Relaxed structures from a DFT study of these cases:
- the reaction O-H* + Hf(MeCp)2Me(OMe) → O-Hf(MeCp)2(OMe)* + CH4 (Hf(MeCp)2Me(OMe) = methoxo(methyl)bis(methylcyclopentadienyl)hafnium) on amorphous HfO2 with 6.7 OH per nm²
- the reaction Hf(MeCp)2Me(OMe) → Hf(MeCp)2(OMe)* + Me* (Hf(MeCp)2Me(OMe) = methoxo(methyl)bis(methylcyclopentadienyl)hafnium) on amorphous HfO2 with 6.7 OH per nm²
- the reaction O-H* + Hf(MeCp)2Me(OMe) → O-Hf(MeCp)2Me* + MeOH (Hf(MeCp)2Me(OMe) = methoxo(methyl)bis(methylcyclopentadienyl)hafnium) on amorphous HfO2 with 6.7 OH per nm²
- methoxo(methyl)bis(methylcyclopentadienyl)hafnium adsorbed on amorphous HfO2 with 6.7 OH per nm²

They can include metastable forms and reference structures, such as a clean host or a free molecule. Learned potentials proposed many of the starting structures, and made any amorphous part.

A slab (C13H30Hf29O63), relaxed in r2SCAN+rVV10 with the first 49 atoms held:
135
Lattice="11.0452 0 0 -0.3012 10.8186 0 0 0 35" pbc="T T F"
H 3.936 6.808 6
O 4.146 7.474 6.655
H 0.503 1.544 7.021
H 2.618 3.776 7.006
O 1.034 0.885 7.479
O 1.971 3.436 7.627
H 6.892 8.544 7.691
O 1.544 9.102 7.87
O 9.528 8.735 8.066
Hf 3.057 7.979 8.209
H 4.377 10.627 8.22
O 2.018 6.307 8.3
O 4.565 9.685 8.312
O 6.901 8.256 8.61
Hf -0.088 9.996 8.558
O 10.165 4.413 8.75
Hf 2.333 1.742 8.914
O 4.261 1.958 8.916
Hf 1.026 4.792 8.981
H 6.879 6.044 8.958
O 9.872 0.572 9.287
O 6.962 5.309 9.578
O 7.57 2.533 9.751
Hf 8.725 8.243 9.782
O 1.72 0.124 9.932
Hf 5.617 9.168 10.042
O 1.548 3.061 10.13
Hf 8.717 4.309 10.109
O 3.958 7.954 10.117
Hf 5.618 2.347 10.356
O 9.403 6.454 10.39
O 10.53 9.066 10.431
O 5.564 0.263 10.567
Hf 8.797 1.012 10.78
O 7.66 9.826 10.836
O 0.983 5.385 10.872
O 5.046 4.194 10.951
O 6.887 7.56 10.973
O 9.74 2.813 11.216
Hf 6.206 5.764 11.69
O 1.466 8.172 11.661
Hf 0.732 10.249 11.7
Hf -0.152 6.857 11.828
Hf 0.517 3.438 11.92
O 7.726 4.499 11.956
O 4.279 2.08 12.061
O 6.846 1.814 12.203
Hf 3.387 7.977 12.179
O 5.192 9.052 12.168
O 9.955 0.151 12.265
O 0.977 1.473 12.339
O 4.178 6.115 12.335
O 2.797 10.173 12.548
Hf 5.147 0.303 12.648
O 10.3 5.042 12.602
Hf 7.395 8.709 12.734
Hf 4.034 3.996 12.794
O 9.42 8.087 12.797
O 2.086 3.861 13.134
O 6.753 6.893 13.462
O 6.695 10.458 13.484
Hf 7.482 3.126 13.612
O 5.789 4.279 13.629
O 0.465 9.901 13.736
O 0.409 6.868 13.926
Hf 10.787 1.052 13.985
O 8.871 1.73 14.249
O -0.077 3.155 14.222
O 3.034 8.108 14.246
O 4.425 0.18 14.528
Hf 10.232 5.161 14.586
O 8.286 4.717 14.805
Hf 10.182 8.6 14.756
O 7.965 8.77 14.823
Hf 2.283 10.102 14.76
H 5.819 4.933 14.919
O 3.197 5.166 14.954
Hf 7.916 0.141 15.132
O 1.567 1.218 15.071
O 6.584 1.873 15.086
Hf 1.843 3.297 15.119
O 3.891 2.853 15.196
Hf 7.436 6.725 15.351
Hf 1.96 6.798 15.373
O 9.637 10.522 15.398
O 9.469 6.848 15.636
O 0.756 5.052 15.828
O 5.875 5.38 15.854
O 1.015 8.595 15.879
Hf 4.974 1.36 16.16
Hf 4.2 4.508 16.665
O 3.142 10.687 16.713
O 6.259 10.689 16.696
O 6.581 7.761 16.879
H 6.156 9.743 16.926
O 3.113 6.396 17.133
O 2.32 3.568 17.213
H 5.859 7.297 17.313
O 5.067 2.812 17.503
H 1.651 4.205 17.494
H 2.567 10.69 17.483
H 7.288 4.938 17.824
H 3.214 6.904 17.943
H 8.943 5.381 18.253
H 5.225 3.965 18.6
C 8.026 4.92 18.629
O 4.935 4.933 18.708
H 8.235 3.871 18.845
H 4.882 8.338 18.919
H 7.348 7.733 19.159
H 3.191 2.795 19.457
H 3.242 7.969 19.495
C 4.307 7.927 19.757
C 7.551 5.637 19.85
H 1.994 5.211 19.97
C 7.29 7.021 19.969
C 3.474 2.724 20.507
Hf 5.06 5.915 20.465
H 4.456 2.251 20.56
H 4.419 8.656 20.57
C 2.666 5.172 20.817
H 2.762 2.059 21.005
C 7.308 5.056 21.122
C 3.466 4.06 21.173
C 6.952 7.302 21.32
H 7.422 4.007 21.361
C 2.911 6.222 21.733
H 2.449 7.197 21.718
H 6.712 8.276 21.72
C 6.974 6.091 22.037
C 4.24 4.45 22.293
C 3.886 5.781 22.649
H 4.957 3.824 22.805
H 6.769 5.964 23.088
H 4.291 6.352 23.47

A slab (C13H30Hf29O63), relaxed in r2SCAN+rVV10 with the first 49 atoms held:
135
Lattice="11.0452 0 0 -0.3012 10.8186 0 0 0 35" pbc="T T F"
H 3.936 6.808 6
O 4.146 7.474 6.655
H 0.503 1.544 7.021
H 2.618 3.776 7.006
O 1.034 0.885 7.479
O 1.971 3.436 7.627
H 6.892 8.544 7.691
O 1.544 9.102 7.87
O 9.528 8.735 8.066
Hf 3.057 7.979 8.209
H 4.377 10.627 8.22
O 2.018 6.307 8.3
O 4.565 9.685 8.312
O 6.901 8.256 8.61
Hf -0.088 9.996 8.558
O 10.165 4.413 8.75
Hf 2.333 1.742 8.914
O 4.261 1.958 8.916
Hf 1.026 4.792 8.981
H 6.879 6.044 8.958
O 9.872 0.572 9.287
O 6.962 5.309 9.578
O 7.57 2.533 9.751
Hf 8.725 8.243 9.782
O 1.72 0.124 9.932
Hf 5.617 9.168 10.042
O 1.548 3.061 10.13
Hf 8.717 4.309 10.109
O 3.958 7.954 10.117
Hf 5.618 2.347 10.356
O 9.403 6.454 10.39
O 10.53 9.066 10.431
O 5.564 0.263 10.567
Hf 8.797 1.012 10.78
O 7.66 9.826 10.836
O 0.983 5.385 10.872
O 5.046 4.194 10.951
O 6.887 7.56 10.973
O 9.74 2.813 11.216
Hf 6.206 5.764 11.69
O 1.466 8.172 11.661
Hf 0.732 10.249 11.7
Hf -0.152 6.857 11.828
Hf 0.517 3.438 11.92
O 7.726 4.499 11.956
O 4.279 2.08 12.061
O 6.846 1.814 12.203
Hf 3.387 7.977 12.179
O 5.192 9.052 12.168
O 9.955 0.162 12.265
O 0.977 1.476 12.339
O 4.173 6.113 12.328
O 2.798 10.177 12.547
Hf 5.15 0.3 12.635
O 10.3 5.036 12.598
Hf 7.387 8.7 12.741
Hf 4.022 4.007 12.764
O 9.409 8.091 12.79
O 2.088 3.857 13.161
O 6.74 6.885 13.464
O 6.688 10.459 13.489
Hf 7.479 3.125 13.613
O 5.768 4.24 13.611
O 0.453 9.904 13.729
O 0.392 6.868 13.918
Hf 10.792 1.063 13.992
O -0.07 3.155 14.239
O 3.023 8.109 14.239
O 8.861 1.727 14.259
O 4.428 0.161 14.53
Hf 10.228 5.151 14.584
O 8.281 4.702 14.804
Hf 10.164 8.595 14.751
O 7.947 8.764 14.829
Hf 2.251 10.084 14.763
H 5.78 4.897 14.903
O 3.196 5.184 15.004
Hf 7.916 0.129 15.139
O 1.575 1.222 15.073
O 6.568 1.863 15.102
Hf 1.866 3.326 15.169
O 3.896 2.844 15.324
Hf 7.423 6.701 15.369
Hf 1.94 6.797 15.369
O 9.632 10.519 15.394
O 9.463 6.84 15.623
O 0.748 5.053 15.83
O 5.865 5.341 15.823
O 0.998 8.616 15.859
Hf 4.938 1.312 16.101
O 3.135 10.648 16.706
O 6.255 10.687 16.709
Hf 4.201 4.659 16.8
O 6.626 7.691 16.929
H 6.156 9.752 16.978
O 2.994 6.478 17.153
O 2.351 3.604 17.262
H 6.054 7.175 17.514
H 2.586 10.617 17.494
O 5.056 2.786 17.615
H 1.67 4.185 17.622
H 7.281 4.873 17.859
H 3.221 7.014 17.919
H 8.825 5.709 18.098
H 5.616 2.944 18.378
O 4.997 5.371 18.489
C 8.095 5.047 18.57
H 8.584 4.089 18.754
H 5.007 8.547 19.195
H 7.486 7.806 19.382
H 3.327 8.133 19.583
H 1.978 5.628 19.684
C 7.591 5.644 19.843
H 3.31 3.308 19.863
C 4.364 8.057 19.937
C 7.358 7.01 20.101
Hf 5.044 5.922 20.335
C 2.605 5.316 20.506
C 3.311 4.097 20.603
H 4.405 8.678 20.839
C 7.248 4.932 21.022
H 7.336 3.863 21.155
C 6.939 7.153 21.451
H 5.231 2.316 21.568
C 2.894 6.08 21.66
C 4.054 4.1 21.809
H 2.516 7.066 21.878
H 6.701 8.084 21.943
C 6.889 5.871 22.027
C 4.841 2.956 22.362
C 3.782 5.334 22.463
H 4.207 2.333 22.999
H 5.68 3.294 22.971
H 6.623 5.639 23.046
H 4.185 5.641 23.416

A slab (C13H30Hf29O64), relaxed in r2SCAN+rVV10 with the first 49 atoms held:
136
Lattice="11.0452 0 0 -0.3012 10.8186 0 0 0 35" pbc="T T F"
H 3.936 6.808 6
O 4.147 7.473 6.655
H 0.503 1.544 7.021
H 2.618 3.776 7.005
O 1.034 0.885 7.479
O 1.971 3.436 7.627
H 6.892 8.544 7.691
O 1.544 9.102 7.869
O 9.528 8.735 8.066
Hf 3.057 7.979 8.209
H 4.377 10.627 8.22
O 2.018 6.307 8.3
O 4.565 9.685 8.311
O 6.901 8.257 8.61
Hf -0.088 9.996 8.559
O 10.165 4.413 8.75
Hf 2.333 1.742 8.914
O 4.261 1.958 8.916
Hf 1.026 4.792 8.981
H 6.879 6.044 8.958
O 9.872 0.572 9.287
O 6.962 5.309 9.578
O 7.571 2.533 9.751
Hf 8.725 8.243 9.782
O 1.72 0.124 9.932
Hf 5.617 9.168 10.042
O 1.548 3.061 10.13
Hf 8.717 4.309 10.109
O 3.958 7.954 10.117
Hf 5.618 2.347 10.356
O 9.403 6.454 10.389
O 10.53 9.066 10.431
O 5.564 0.263 10.567
Hf 8.797 1.012 10.78
O 7.66 9.826 10.836
O 0.983 5.385 10.872
O 5.046 4.194 10.951
O 6.887 7.56 10.973
O 9.74 2.813 11.216
Hf 6.206 5.764 11.69
O 1.466 8.172 11.661
Hf 0.733 10.249 11.7
Hf -0.152 6.857 11.828
Hf 0.517 3.438 11.92
O 7.726 4.499 11.956
O 4.279 2.079 12.061
O 6.846 1.814 12.203
Hf 3.387 7.977 12.179
O 5.192 9.052 12.168
O 9.95 0.159 12.268
O 0.973 1.473 12.337
O 4.178 6.113 12.332
O 2.797 10.177 12.547
Hf 5.149 0.3 12.636
O 10.3 5.035 12.599
Hf 7.39 8.705 12.737
Hf 4.03 4.01 12.778
O 9.409 8.087 12.786
O 2.093 3.846 13.149
O 6.739 6.885 13.463
O 6.692 10.46 13.483
Hf 7.478 3.124 13.614
O 5.773 4.245 13.638
O 0.453 9.898 13.728
O 0.385 6.868 13.919
Hf 10.792 1.06 13.992
O -0.067 3.154 14.236
O 3.029 8.105 14.232
O 8.865 1.73 14.263
O 4.435 0.137 14.534
Hf 10.228 5.154 14.585
O 8.278 4.706 14.799
Hf 10.168 8.588 14.751
O 7.957 8.766 14.82
Hf 2.251 10.077 14.764
H 5.799 4.869 14.979
O 3.206 5.154 14.984
Hf 7.921 0.128 15.133
O 1.576 1.213 15.069
O 6.569 1.859 15.097
Hf 1.869 3.318 15.156
O 3.898 2.827 15.328
Hf 7.412 6.703 15.355
Hf 1.964 6.781 15.361
O 9.637 10.517 15.397
O 9.447 6.84 15.631
O 0.753 5.052 15.824
O 5.883 5.322 15.895
O 1.004 8.603 15.859
Hf 4.945 1.299 16.101
O 3.126 10.651 16.715
O 6.262 10.67 16.698
Hf 4.182 4.634 16.826
O 6.532 7.758 16.845
H 6.172 9.72 16.926
O 3.049 6.489 17.097
O 2.328 3.582 17.25
H 5.835 7.307 17.335
H 2.537 10.69 17.473
O 5.04 2.748 17.623
H 1.65 4.172 17.602
H 3.142 6.954 17.966
H 5.496 2.923 18.448
O 4.777 5.214 18.649
H 1.82 8.712 18.72
H 1.191 5.939 18.803
H 7.128 7.02 19.008
H 5.1 9.286 19.102
H 0.366 4.478 19.362
O 3.317 7.538 19.488
H 2.936 3.303 19.743
C 0.857 5.397 19.692
C 2.327 8.513 19.673
H 6.639 9.887 19.708
C 6.727 7.003 20.01
H 2.765 9.449 20.039
C 5.714 9.385 20
H 0.098 6.014 20.175
Hf 4.375 6.071 20.338
H 1.57 8.186 20.394
C 2.887 4.017 20.554
C 1.974 5.087 20.639
C 6.008 8.056 20.615
H 5.183 10.031 20.701
H 7.313 4.985 20.755
C 6.818 5.929 20.931
C 3.758 4.072 21.673
C 2.281 5.805 21.828
H 4.551 3.374 21.899
C 5.633 7.618 21.913
C 6.16 6.318 22.116
H 1.754 6.679 22.186
C 3.354 5.168 22.477
H 5.067 8.197 22.63
H 6.073 5.726 23.012
H 3.793 5.471 23.414

A slab (C13H30Hf29O64), relaxed in r2SCAN+rVV10 with the first 49 atoms held:
136
Lattice="11.0452 0 0 -0.3012 10.8186 0 0 0 35" pbc="T T F"
H 3.936 6.808 6
O 4.146 7.474 6.655
H 0.503 1.544 7.021
H 2.618 3.776 7.005
O 1.034 0.885 7.479
O 1.971 3.436 7.627
H 6.892 8.544 7.691
O 1.544 9.102 7.87
O 9.528 8.735 8.066
Hf 3.057 7.979 8.209
H 4.377 10.627 8.22
O 2.018 6.307 8.3
O 4.565 9.685 8.312
O 6.901 8.256 8.61
Hf -0.088 9.996 8.558
O 10.165 4.413 8.75
Hf 2.333 1.742 8.914
O 4.261 1.958 8.916
Hf 1.026 4.792 8.981
H 6.879 6.044 8.958
O 9.872 0.572 9.287
O 6.962 5.309 9.578
O 7.57 2.533 9.751
Hf 8.725 8.243 9.782
O 1.72 0.124 9.932
Hf 5.617 9.168 10.042
O 1.548 3.061 10.13
Hf 8.717 4.309 10.109
O 3.958 7.954 10.117
Hf 5.618 2.347 10.356
O 9.403 6.454 10.39
O 10.53 9.066 10.431
O 5.564 0.263 10.567
Hf 8.797 1.012 10.78
O 7.66 9.826 10.836
O 0.983 5.385 10.872
O 5.046 4.194 10.951
O 6.887 7.56 10.973
O 9.74 2.813 11.216
Hf 6.206 5.764 11.69
O 1.466 8.172 11.661
Hf 0.732 10.249 11.7
Hf -0.152 6.857 11.828
Hf 0.517 3.438 11.92
O 7.726 4.499 11.956
O 4.279 2.08 12.061
O 6.846 1.814 12.203
Hf 3.387 7.977 12.179
O 5.192 9.052 12.168
O 9.949 0.159 12.269
O 0.973 1.472 12.337
O 4.177 6.113 12.332
O 2.796 10.177 12.548
Hf 5.149 0.301 12.636
O 10.301 5.035 12.6
Hf 7.391 8.706 12.736
Hf 4.03 4.01 12.778
O 9.409 8.088 12.786
O 2.093 3.844 13.15
O 6.74 6.885 13.463
O 6.691 10.46 13.484
Hf 7.478 3.124 13.614
O 5.772 4.243 13.639
O 0.453 9.898 13.728
O 0.384 6.869 13.92
Hf 10.792 1.06 13.993
O -0.067 3.155 14.238
O 3.029 8.105 14.232
O 8.865 1.73 14.263
O 4.434 0.141 14.534
Hf 10.227 5.154 14.585
O 8.278 4.707 14.797
Hf 10.168 8.589 14.752
O 7.957 8.766 14.82
Hf 2.251 10.078 14.763
H 5.799 4.868 14.977
O 3.205 5.153 14.984
Hf 7.92 0.128 15.135
O 1.577 1.213 15.068
O 6.569 1.859 15.1
Hf 1.869 3.32 15.157
O 3.897 2.827 15.332
Hf 7.41 6.704 15.353
Hf 1.965 6.782 15.361
O 9.637 10.517 15.398
O 9.445 6.84 15.632
O 0.753 5.054 15.826
O 5.883 5.322 15.894
O 1.004 8.602 15.86
Hf 4.945 1.297 16.103
O 3.127 10.647 16.714
O 6.259 10.665 16.698
Hf 4.184 4.632 16.825
O 6.515 7.764 16.834
H 6.168 9.711 16.915
O 3.058 6.494 17.095
O 2.326 3.588 17.252
H 5.809 7.313 17.31
H 2.542 10.674 17.475
O 5.038 2.746 17.626
H 1.648 4.18 17.601
H 3.167 6.964 17.958
H 5.494 2.92 18.452
O 4.782 5.218 18.645
H 1.803 8.651 18.673
H 1.194 5.98 18.78
H 7.057 7.227 19.012
H 5.245 9.437 19.301
H 0.332 4.552 19.364
O 3.353 7.573 19.484
C 2.337 8.529 19.625
H 2.891 3.336 19.719
C 0.849 5.462 19.679
H 2.756 9.5 19.914
C 6.697 7.09 20.022
H 0.11 6.107 20.156
Hf 4.38 6.082 20.33
C 5.649 9.436 20.315
H 6.545 10.062 20.312
H 1.606 8.233 20.386
C 2.856 4.047 20.533
H 7.346 5.017 20.515
C 1.962 5.134 20.624
C 6.851 5.928 20.818
C 5.982 8.053 20.767
H 4.917 9.901 20.977
C 3.73 4.082 21.65
C 2.286 5.842 21.815
H 4.511 3.369 21.87
C 5.667 7.469 22.02
C 6.226 6.165 22.058
H 1.777 6.725 22.176
C 3.349 5.182 22.459
H 5.115 7.95 22.816
H 6.174 5.472 22.883
H 3.801 5.475 23.393

A slab (C14H34Hf29O64), relaxed in r2SCAN+rVV10 with the first 49 atoms held:
141
Lattice="11.0452 0 0 -0.3012 10.8186 0 0 0 35" pbc="T T F"
H 3.936 6.808 6
O 4.146 7.474 6.655
H 0.503 1.544 7.021
H 2.618 3.776 7.005
O 1.034 0.885 7.479
O 1.971 3.436 7.627
H 6.892 8.544 7.691
O 1.544 9.102 7.87
O 9.528 8.735 8.066
Hf 3.057 7.979 8.209
H 4.377 10.627 8.22
O 2.018 6.307 8.3
O 4.565 9.685 8.312
O 6.901 8.256 8.61
Hf -0.088 9.996 8.558
O 10.165 4.413 8.75
Hf 2.333 1.742 8.914
O 4.261 1.958 8.916
Hf 1.026 4.792 8.981
H 6.879 6.044 8.958
O 9.872 0.572 9.287
O 6.962 5.309 9.578
O 7.57 2.533 9.751
Hf 8.725 8.243 9.782
O 1.72 0.124 9.932
Hf 5.617 9.168 10.042
O 1.548 3.061 10.13
Hf 8.717 4.309 10.109
O 3.958 7.954 10.117
Hf 5.618 2.347 10.356
O 9.403 6.454 10.39
O 10.53 9.066 10.431
O 5.564 0.263 10.567
Hf 8.797 1.012 10.78
O 7.66 9.826 10.836
O 0.983 5.385 10.872
O 5.046 4.194 10.951
O 6.887 7.56 10.973
O 9.74 2.813 11.216
Hf 6.206 5.764 11.69
O 1.466 8.172 11.661
Hf 0.732 10.249 11.7
Hf -0.152 6.857 11.828
Hf 0.517 3.438 11.92
O 7.726 4.499 11.956
O 4.279 2.08 12.061
O 6.846 1.814 12.203
Hf 3.387 7.977 12.179
O 5.192 9.052 12.168
O 9.976 0.163 12.236
O 0.992 1.484 12.344
O 4.177 6.119 12.336
O 2.785 10.156 12.544
Hf 5.217 0.3 12.65
O 10.28 5.037 12.571
Hf 4.028 3.984 12.773
O 9.395 8.109 12.824
Hf 7.358 8.721 12.794
O 2.08 3.906 13.164
O 6.785 6.868 13.479
Hf 7.465 3.115 13.608
O 5.777 4.292 13.606
O 6.666 10.44 13.591
O 0.446 9.898 13.717
O 0.417 6.841 13.892
Hf 10.761 1.057 13.964
O 8.843 1.721 14.229
O -0.087 3.151 14.194
O 3.026 8.132 14.267
O 4.352 0.244 14.48
Hf 10.254 5.124 14.547
Hf 10.157 8.601 14.74
Hf 2.238 10.103 14.721
O 8.289 4.72 14.808
H 5.725 5.044 14.832
O 3.199 5.258 15.009
O 7.904 8.681 14.984
O 1.532 1.237 15.075
O 6.521 1.925 15.077
Hf 1.844 3.307 15.139
O 3.875 2.911 15.198
O 9.646 10.49 15.339
Hf 7.965 0.219 15.353
Hf 7.523 6.625 15.371
Hf 1.909 6.817 15.359
O 9.539 6.801 15.599
O 0.749 5.02 15.815
O 5.815 5.481 15.769
O 0.954 8.61 15.86
Hf 4.895 1.377 16.041
H 5.459 9.695 16.369
O 5.916 10.529 16.521
Hf 4.168 4.719 16.746
O 3.07 10.694 16.676
H 9.104 2.155 17.113
O 2.401 3.557 17.226
O 2.886 6.449 17.188
C 8.48 1.282 17.353
H 2.438 10.76 17.396
O 5.11 2.901 17.536
O 7.247 6.901 17.526
H 10.238 7.18 17.478
H 1.723 4.092 17.655
H 10.499 4.514 17.744
H 6.346 6.499 17.701
H 9.094 0.651 18.013
H 7.644 1.646 17.968
H 5.946 3.006 17.999
H 3.014 6.889 18.03
H 8.901 4.238 18.415
O 4.99 5.628 18.376
C 10.143 7.118 18.549
H 6.969 10.093 18.506
C 9.921 4.542 18.67
H 4.966 8.336 18.764
H 5.58 5.269 19.051
H 10.23 9.245 19.192
H 10.318 3.785 19.348
C 9.983 5.91 19.269
C 6.769 9.496 19.383
Hf 7.841 7.235 19.532
C 10.122 8.202 19.454
C 5.697 8.571 19.523
O 7.1 5.531 20.167
C 9.878 6.261 20.64
H 4.328 6.418 20.622
C 7.497 9.488 20.585
H 6.464 3.643 20.654
H 8.219 3.879 20.723
C 9.963 7.666 20.757
C 5.753 7.999 20.81
H 8.372 10.084 20.794
C 7.253 4.359 20.914
C 4.786 7.03 21.399
H 9.74 5.569 21.459
C 6.903 8.532 21.452
H 9.918 8.227 21.678
H 3.991 7.567 21.925
H 7.174 4.565 21.988
H 5.271 6.37 22.118
H 7.229 8.286 22.454

A slab (C14H34Hf29O64), relaxed in r2SCAN+rVV10 with the first 49 atoms held:
141
Lattice="11.0452 0 0 -0.3012 10.8186 0 0 0 35" pbc="T T F"
H 3.936 6.808 6
O 4.146 7.474 6.655
H 0.503 1.544 7.021
H 2.618 3.776 7.006
O 1.034 0.885 7.479
O 1.971 3.436 7.627
H 6.892 8.544 7.691
O 1.544 9.102 7.87
O 9.528 8.735 8.066
Hf 3.057 7.979 8.209
H 4.377 10.627 8.22
O 2.018 6.307 8.3
O 4.565 9.685 8.312
O 6.901 8.256 8.61
Hf -0.088 9.996 8.558
O 10.165 4.413 8.75
Hf 2.333 1.742 8.914
O 4.261 1.958 8.916
Hf 1.026 4.792 8.981
H 6.879 6.044 8.958
O 9.872 0.572 9.287
O 6.962 5.309 9.578
O 7.57 2.533 9.751
Hf 8.725 8.243 9.782
O 1.72 0.124 9.932
Hf 5.617 9.168 10.042
O 1.548 3.061 10.13
Hf 8.717 4.309 10.109
O 3.958 7.954 10.117
Hf 5.618 2.347 10.356
O 9.403 6.454 10.39
O 10.53 9.066 10.431
O 5.564 0.263 10.567
Hf 8.797 1.012 10.78
O 7.66 9.826 10.836
O 0.983 5.385 10.872
O 5.046 4.194 10.951
O 6.887 7.56 10.973
O 9.74 2.813 11.216
Hf 6.206 5.764 11.69
O 1.466 8.172 11.661
Hf 0.732 10.249 11.7
Hf -0.152 6.857 11.828
Hf 0.517 3.438 11.92
O 7.726 4.499 11.956
O 4.279 2.08 12.061
O 6.846 1.814 12.203
Hf 3.387 7.977 12.179
O 5.192 9.052 12.168
O 9.964 0.175 12.262
O 4.178 6.122 12.346
O 0.992 1.491 12.351
Hf 5.155 0.299 12.632
O 10.293 5.041 12.595
O 2.787 10.191 12.552
Hf 7.384 8.692 12.746
Hf 4.037 3.963 12.819
O 9.409 8.101 12.799
O 2.07 3.978 13.152
O 6.748 6.893 13.476
O 6.703 10.464 13.473
Hf 7.489 3.149 13.588
O 5.809 4.301 13.601
O 0.446 9.916 13.734
O 0.391 6.881 13.919
Hf 10.785 1.071 13.99
O -0.064 3.163 14.231
O 3.005 8.12 14.241
O 8.86 1.744 14.281
O 4.469 0.073 14.535
Hf 10.245 5.162 14.577
O 8.303 4.713 14.802
Hf 10.154 8.612 14.757
O 7.939 8.771 14.849
Hf 2.252 10.087 14.762
O 3.884 2.812 14.915
H 5.805 4.889 14.925
O 6.543 1.886 15.044
Hf 7.889 0.145 15.133
O 1.55 1.236 15.085
Hf 1.875 3.348 15.13
O 3.222 5.236 15.082
Hf 7.446 6.7 15.39
Hf 1.922 6.821 15.374
O 9.615 10.538 15.404
O 9.487 6.849 15.635
O 0.766 5.051 15.83
O 5.893 5.334 15.849
O 0.991 8.639 15.867
Hf 4.858 1.429 15.98
H 8.983 2.604 16.674
O 3.096 10.772 16.7
O 6.224 10.799 16.712
Hf 4.207 4.821 16.86
O 6.741 7.602 17.028
H 6.077 9.89 17.025
H 0.689 1.083 17.184
O 2.567 3.466 17.151
O 3.003 6.604 17.163
H 2.78 0.045 17.434
O 5.171 2.955 17.455
H 9.504 5.103 17.513
C 8.716 3.014 17.64
H 6.157 7.108 17.623
H 6.089 3.037 17.752
H 1.893 3.665 17.85
H 3.147 7.115 17.962
C 8.964 4.345 18.064
H 9.204 10.766 18.125
C 0.456 0.916 18.229
H 0.433 5.981 18.485
O 4.92 5.661 18.555
C 10.324 0.311 18.727
H 7.638 1.343 18.663
C 7.994 2.362 18.679
O 0.738 4.012 19.059
H 5.545 5.15 19.079
C 1.293 1.2 19.341
H 2.254 1.695 19.298
C 0.848 5.397 19.314
C 8.421 4.524 19.353
H 1.905 5.658 19.425
Hf 10.332 2.721 19.466
C 7.839 3.286 19.738
H 7.553 6.434 19.718
H 9.277 6.386 20.017
C 10.418 0.262 20.133
C 8.358 5.808 20.113
H 0.333 5.667 20.241
C 0.634 0.792 20.522
H 7.354 3.092 20.684
H 9.369 10.69 20.81
H 8.163 5.637 21.172
C 10.245 3.241 21.645
H 9.848 4.25 21.792
C 1.21 0.781 21.897
H 1.957 1.566 22.023
H 0.211 3.228 22.061
H 1.401 10.642 22.085
H 9.636 2.568 22.258
H 0.443 0.915 22.659
